Relaxed structures: Ti10Si7

In Ti10Si7, one Si atom in 14 (12-fold site) was replaced by Al, Ga or As. All runs used one cell of 34 atoms, in which the atoms and the lattice relaxed.

Ti10Si7 (P-31m), relaxed in HSE06:
{"group": "P-31m", "cell": {"a": 7.525, "c": 5.196}, "sites": [["Si", "1a", 0, 0, 0], ["Si", "6k", 0, 0.3908, 0.2439], ["Ti", "2c", "1/3", "2/3", 0], ["Ti", "2d", "1/3", "2/3", 0.5], ["Ti", "6k", 0, 0.2653, 0.7375]]}

Al substituting for Si (12-fold site) in Ti10Si7 (P-31m), 1 in 14, relaxed in r2SCAN:
34
Lattice="7.5534 0 0.0163 -3.7767 6.5808 -0.0082 0.0225 0 10.4561" pbc="T T T"
Si 4.597 0 1.314
Si 1.471 2.565 1.274
Si 5.247 4.016 1.282
Ti 1.99 0 1.355
Ti 6.544 1.757 1.361
Ti 2.768 4.824 1.353
Ti 3.778 2.206 2.61
Ti 0.002 4.375 2.602
Ti 5.623 0 3.859
Ti 0.97 1.802 3.853
Si 6.077 2.561 3.944
Si 2.3 4.02 3.935
Ti 4.747 4.779 3.861
Al 2.935 0 4.035
Si 0.093 0 5.219
Ti 0.029 4.323 5.244
Ti 3.805 2.258 5.253
Si 4.604 0 6.42
Si 1.497 2.563 6.534
Si -2.28 4.018 6.526
Ti -0.977 1.738 6.578
Ti 2.799 4.843 6.586
Ti 1.997 0 6.726
Ti 0.025 4.407 7.85
Ti 3.801 2.174 7.858
Ti 5.565 0 9.068
Ti 1.027 1.751 9.101
Ti -2.75 4.83 9.092
Si 2.962 0 9.23
Si -1.451 2.568 9.158
Si 2.326 4.013 9.166
Ti 0.024 4.383 10.449
Si 7.559 0 10.461
Ti 3.801 2.198 10.457

Al substituting for Si (12-fold site) in Ti10Si7 (P-31m), 1 in 14, relaxed in PBEsol:
34
Lattice="7.5026 0 0.0185 -3.7513 6.5418 -0.0092 0.0255 0 10.3756" pbc="T T T"
Si 4.57 0 1.287
Si 1.459 2.546 1.257
Si 5.211 3.995 1.266
Ti 1.97 0 1.362
Ti 6.502 1.744 1.367
Ti 2.75 4.797 1.357
Ti 3.753 2.192 2.591
Ti 0.001 4.35 2.582
Ti 5.592 0 3.815
Ti 0.961 1.791 3.81
Ti 4.713 4.75 3.819
Si 6.037 2.544 3.924
Si 2.286 3.998 3.915
Al 2.909 0 4.015
Si 0.098 0 5.182
Ti 3.782 2.246 5.213
Ti 0.031 4.295 5.204
Si 4.583 0 6.367
Ti -0.969 1.728 6.536
Si 1.487 2.543 6.474
Si -2.264 3.999 6.465
Ti 2.782 4.814 6.545
Ti 1.986 0 6.696
Ti 3.778 2.16 7.798
Ti 0.027 4.382 7.789
Ti 5.533 0 8.979
Ti 1.023 1.74 9.021
Ti -2.728 4.802 9.012
Si -1.435 2.55 9.095
Si 2.316 3.992 9.104
Si 2.942 0 9.177
Si 7.509 0 10.381
Ti 3.778 2.188 10.378
Ti 0.027 4.354 10.369

Al substituting for Si (12-fold site) in Ti10Si7 (P-31m), 1 in 14, relaxed in r2SCAN+D3(BJ)-ATM:
34
Lattice="7.5224 0 0.0165 -3.7612 6.5561 -0.0082 0.0227 0 10.4106" pbc="T T T"
Si 4.579 0 1.301
Si 1.464 2.555 1.267
Si 5.225 4.001 1.275
Ti 1.979 0 1.359
Ti 6.518 1.749 1.359
Ti 2.757 4.807 1.351
Ti 3.762 2.195 2.599
Ti 0.001 4.361 2.591
Ti 5.601 0 3.836
Ti 0.966 1.793 3.831
Ti 4.727 4.763 3.839
Si 6.052 2.551 3.928
Si 2.291 4.005 3.92
Al 2.922 0 4.024
Si 0.094 0 5.197
Ti 3.79 2.251 5.23
Ti 0.029 4.305 5.221
Si 4.587 0 6.388
Si 1.491 2.552 6.503
Si -2.27 4.004 6.495
Ti -0.973 1.73 6.553
Ti 2.789 4.826 6.561
Ti 1.988 0 6.703
Ti 3.786 2.164 7.824
Ti 0.025 4.392 7.816
Ti 5.544 0 9.021
Ti -2.739 4.813 9.05
Ti 1.022 1.743 9.058
Si -1.444 2.558 9.12
Si 2.317 3.998 9.128
Si 2.949 0 9.197
Si 7.528 0 10.416
Ti 3.785 2.191 10.412
Ti 0.024 4.365 10.403

Al substituting for Si (12-fold site) in Ti10Si7 (P-31m), 1 in 14, relaxed in HSE06:
34
Lattice="7.527 0 0.0145 -3.7635 6.5522 -0.0072 0.0199 0 10.4193" pbc="T T T"
Ti 1.989 0 1.339
Si 4.581 0 1.31
Si 1.468 2.557 1.267
Si 5.232 3.995 1.274
Ti 2.758 4.803 1.345
Ti 6.522 1.75 1.352
Ti 3.765 2.198 2.598
Ti 0.002 4.354 2.591
Ti 0.962 1.794 3.843
Ti 5.595 0 3.85
Si 6.051 2.553 3.927
Si 2.288 3.999 3.92
Ti 4.726 4.758 3.85
Al 2.923 0 4.016
Si 0.086 0 5.202
Ti 3.791 2.247 5.236
Ti 0.028 4.305 5.228
Si 4.583 0 6.403
Si 1.493 2.555 6.511
Si -2.27 3.997 6.504
Ti -0.973 1.731 6.556
Ti 2.79 4.821 6.563
Ti 1.984 0 6.7
Ti 3.788 2.167 7.831
Ti 0.024 4.385 7.824
Ti 5.544 0 9.044
Ti 1.02 1.739 9.067
Si -1.45 2.562 9.129
Si 2.313 3.99 9.137
Ti -2.743 4.813 9.06
Si 2.954 0 9.187
Si 7.532 0 10.426
Ti 3.786 2.187 10.416
Ti 0.023 4.365 10.409

Ga substituting for Si (12-fold site) in Ti10Si7 (P-31m), 1 in 14, relaxed in r2SCAN:
34
Lattice="7.5615 0 0.0081 -3.7807 6.5624 -0.0041 0.0112 0 10.4525" pbc="T T T"
Ti 2.01 0 1.333
Si 4.615 0 1.295
Si 1.476 2.557 1.272
Si -2.304 4.005 1.268
Ti -1.003 1.747 1.36
Ti 2.778 4.815 1.364
Ti 3.783 2.206 2.607
Ti 0.002 4.356 2.603
Ti 5.588 0 3.873
Ti 0.976 1.777 3.855
Si 2.299 4.006 3.946
Ti 4.756 4.785 3.859
Ga 2.927 0 3.962
Si 6.08 2.557 3.951
Si 0.049 0 5.227
Ti 3.795 2.22 5.244
Ti 0.014 4.342 5.24
Si 4.614 0 6.48
Si 1.487 2.554 6.512
Si -2.294 4.008 6.508
Ti -0.993 1.737 6.589
Ti 2.788 4.825 6.593
Ti 2.005 0 6.669
Ti 3.793 2.183 7.848
Ti 0.012 4.379 7.844
Ti 5.563 0 9.078
Ti 1.018 1.745 9.089
Ti -2.763 4.818 9.085
Si 2.96 0 9.194
Si -1.462 2.56 9.17
Si 2.319 4.003 9.175
Ti 0.014 4.374 10.448
Si 7.564 0 10.453
Ti 3.795 2.188 10.452

Ga substituting for Si (12-fold site) in Ti10Si7 (P-31m), 1 in 14, relaxed in PBEsol:
34
Lattice="7.5113 0 0.0094 -3.7557 6.5226 -0.0047 0.0129 0 10.3703" pbc="T T T"
Si -2.291 3.984 1.249
Ti 1.993 0 1.342
Si 4.588 0 1.272
Si 1.465 2.539 1.254
Ti -0.995 1.735 1.362
Ti 2.761 4.788 1.367
Ti 3.757 2.191 2.588
Ti 0.001 4.332 2.583
Ti 5.556 0 3.827
Ti 0.968 1.765 3.811
Ti 4.724 4.757 3.816
Ga 2.905 0 3.944
Si 6.041 2.539 3.929
Si 2.285 3.984 3.925
Si 0.051 0 5.186
Ti 3.771 2.208 5.202
Ti 0.015 4.315 5.198
Si 4.589 0 6.418
Si -2.279 3.987 6.448
Ti -0.985 1.726 6.546
Si 1.476 2.535 6.452
Ti 1.992 0 6.633
Ti 2.771 4.797 6.551
Ti 3.769 2.168 7.787
Ti 0.014 4.355 7.782
Ti 5.532 0 8.991
Ti 1.012 1.733 9.007
Ti -2.744 4.79 9.003
Si 2.939 0 9.137
Si -1.449 2.541 9.105
Si 2.307 3.981 9.11
Si 7.515 0 10.372
Ti 3.771 2.177 10.371
Ti 0.016 4.346 10.366

Ga substituting for Si (12-fold site) in Ti10Si7 (P-31m), 1 in 14, relaxed in r2SCAN+D3(BJ)-ATM:
34
Lattice="7.5316 0 0.0082 -3.7658 6.5371 -0.0041 0.0114 0 10.4067" pbc="T T T"
Ti 2 0 1.334
Si 4.597 0 1.285
Si 1.47 2.547 1.264
Si -2.296 3.99 1.26
Ti -0.998 1.739 1.359
Ti 2.768 4.798 1.363
Ti 3.768 2.197 2.596
Ti 0.002 4.34 2.592
Ti 0.971 1.768 3.833
Ti 4.737 4.769 3.837
Ga 2.916 0 3.949
Ti 5.568 0 3.85
Si 6.056 2.547 3.936
Si 2.29 3.99 3.932
Si 0.048 0 5.204
Ti 3.78 2.212 5.221
Ti 0.014 4.325 5.217
Si 4.597 0 6.448
Si 1.481 2.544 6.48
Si -2.285 3.994 6.476
Ti 1.996 0 6.645
Ti -0.988 1.729 6.564
Ti 2.778 4.808 6.568
Ti 3.778 2.174 7.814
Ti 0.012 4.363 7.81
Ti 5.544 0 9.033
Ti 1.013 1.737 9.045
Ti -2.753 4.8 9.041
Si -1.456 2.55 9.133
Si 2.31 3.988 9.137
Si 2.948 0 9.158
Si 7.534 0 10.407
Ti 3.78 2.18 10.406
Ti 0.014 4.357 10.402

Ga substituting for Si (12-fold site) in Ti10Si7 (P-31m), 1 in 14, relaxed in HSE06:
34
Lattice="7.5336 0 0.008 -3.7668 6.5369 -0.004 0.011 0 10.416" pbc="T T T"
Ti 2.005 0 1.318
Si 4.595 0 1.296
Si 1.473 2.55 1.265
Si -2.294 3.987 1.261
Ti -0.999 1.741 1.352
Ti 2.768 4.796 1.356
Ti 3.769 2.202 2.596
Ti 0.002 4.335 2.592
Ti 0.968 1.773 3.844
Ti 4.735 4.763 3.848
Ga 2.92 0 3.949
Ti 5.57 0 3.865
Si 6.053 2.55 3.935
Si 2.287 3.987 3.931
Si 0.051 0 5.208
Ti 3.781 2.215 5.229
Ti 0.014 4.322 5.225
Si 4.59 0 6.456
Si 1.484 2.547 6.491
Si -2.282 3.989 6.487
Ti 1.994 0 6.649
Ti -0.988 1.729 6.564
Ti 2.778 4.807 6.568
Ti 3.78 2.177 7.822
Ti 0.013 4.36 7.818
Ti 5.545 0 9.051
Ti 1.013 1.736 9.058
Si -1.459 2.554 9.139
Si 2.307 3.983 9.143
Ti -2.754 4.801 9.054
Si 2.955 0 9.156
Si 7.536 0 10.418
Ti 3.781 2.179 10.413
Ti 0.014 4.358 10.409

As substituting for Si (12-fold site) in Ti10Si7 (P-31m), 1 in 14, relaxed in r2SCAN:
34
Lattice="7.5652 0 -0.0072 -3.7826 6.5368 0.0036 -0.0099 0 10.4407" pbc="T T T"
Si 0.001 0 0.002
Ti 3.781 2.18 0
Ti -0.001 4.357 0.003
Si 4.628 0 1.234
Ti 2.019 0 1.339
Si 1.479 2.55 1.274
Si -2.304 3.986 1.277
Ti -0.998 1.731 1.39
Ti 2.784 4.805 1.387
Ti 3.789 2.195 2.599
Ti 0.006 4.342 2.602
Ti 5.568 0 3.836
Ti 0.979 1.735 3.849
Ti 4.761 4.802 3.845
As 2.943 0 3.908
Si 6.078 2.56 3.947
Si 2.296 3.977 3.951
Si 7.541 0 5.234
Ti 3.775 2.172 5.219
Ti -0.008 4.364 5.223
Si 4.622 0 6.545
Si 1.466 2.548 6.487
Si 5.249 3.988 6.483
Ti 2.009 0 6.578
Ti 6.548 1.743 6.594
Ti 2.765 4.793 6.598
Ti 3.773 2.19 7.823
Ti -0.01 4.346 7.827
Si 2.951 0 9.149
Ti 5.554 0 9.067
Ti 0.995 1.733 9.065
Ti -2.787 4.803 9.069
Si -1.485 2.551 9.177
Si 2.298 3.986 9.173

As substituting for Si (12-fold site) in Ti10Si7 (P-31m), 1 in 14, relaxed in PBEsol:
34
Lattice="7.5178 0 -0.0068 -3.7589 6.4946 0.0034 -0.0094 0 10.3582" pbc="T T T"
Si 0 0 0.003
Ti 3.757 2.165 -0.001
Ti -0.002 4.33 0.003
Si 4.601 0 1.222
Ti 2.004 0 1.343
Si 1.467 2.53 1.253
Si -2.292 3.964 1.256
Ti -0.993 1.72 1.389
Ti 2.766 4.774 1.386
Ti 3.765 2.179 2.579
Ti 0.006 4.315 2.582
Ti 5.53 0 3.797
Ti 0.976 1.72 3.807
Ti 4.735 4.775 3.803
As 2.924 0 3.886
Si 6.044 2.539 3.926
Si 2.285 3.955 3.929
Si 7.493 0 5.191
Ti 3.752 2.156 5.178
Ti -0.007 4.338 5.181
Si 1.455 2.529 6.427
Si 5.214 3.965 6.423
Ti 1.996 0 6.531
Si 4.598 0 6.48
Ti 6.509 1.731 6.555
Ti 2.75 4.763 6.558
Ti 3.75 2.175 7.762
Ti -0.009 4.319 7.766
Ti 5.52 0 8.986
Ti 0.988 1.72 8.981
Ti -2.771 4.775 8.985
Si 2.928 0 9.085
Si -1.474 2.531 9.114
Si 2.285 3.963 9.111

As substituting for Si (12-fold site) in Ti10Si7 (P-31m), 1 in 14, relaxed in r2SCAN+D3(BJ)-ATM:
34
Lattice="7.537 0 -0.0068 -3.7685 6.5118 0.0034 -0.0094 0 10.3926" pbc="T T T"
Si 0.001 0 0.003
Ti 3.767 2.171 0
Ti -0.001 4.34 0.003
Si 4.612 0 1.227
Ti 2.01 0 1.336
Si 1.473 2.54 1.264
Si -2.296 3.972 1.268
Ti -0.994 1.724 1.388
Ti 2.774 4.788 1.385
Ti 3.775 2.187 2.587
Ti 0.006 4.325 2.591
Ti 5.549 0 3.815
Ti 0.975 1.726 3.827
Ti 4.743 4.786 3.823
As 2.932 0 3.892
Si 6.056 2.549 3.933
Si 2.288 3.962 3.936
Si 7.513 0 5.21
Ti 3.761 2.163 5.195
Ti -0.007 4.349 5.198
Si 5.229 3.974 6.45
Si 4.607 0 6.512
Si 1.461 2.538 6.453
Ti 2.001 0 6.55
Ti 6.525 1.736 6.568
Ti 2.756 4.776 6.572
Ti 3.759 2.182 7.788
Ti -0.009 4.329 7.791
Ti 5.535 0 9.022
Ti 0.991 1.725 9.019
Ti -2.777 4.787 9.022
Si 2.94 0 9.109
Si -1.479 2.541 9.138
Si 2.29 3.971 9.135

As substituting for Si (12-fold site) in Ti10Si7 (P-31m), 1 in 14, relaxed in HSE06:
34
Lattice="7.5319 0 -0.0068 -3.766 6.5095 0.0034 -0.0093 0 10.4037" pbc="T T T"
Si 0.002 0 0.003
Ti 3.762 2.171 0.002
Ti -0.004 4.338 0.005
Si 4.601 0 1.232
Ti 2.007 0 1.341
Si 1.474 2.544 1.271
Si -2.292 3.965 1.274
Ti -0.994 1.721 1.388
Ti 2.771 4.789 1.385
Ti 3.771 2.185 2.592
Ti 0.005 4.324 2.595
Ti 5.554 0 3.819
Ti 0.976 1.725 3.833
Ti 4.742 4.784 3.83
As 2.941 0 3.896
Si 6.05 2.552 3.933
Si 2.284 3.958 3.937
Si 7.513 0 5.215
Ti 3.757 2.163 5.198
Ti -0.009 4.346 5.201
Si 4.597 0 6.517
Si 1.463 2.543 6.465
Si 5.229 3.967 6.461
Ti 2 0 6.554
Ti 6.52 1.732 6.572
Ti 2.754 4.778 6.576
Ti 3.756 2.18 7.794
Ti -0.01 4.329 7.798
Ti 5.534 0 9.031
Ti 0.988 1.725 9.032
Ti 4.754 4.784 9.029
Si 2.943 0 9.117
Si 6.05 2.545 9.135
Si 2.284 3.964 9.139
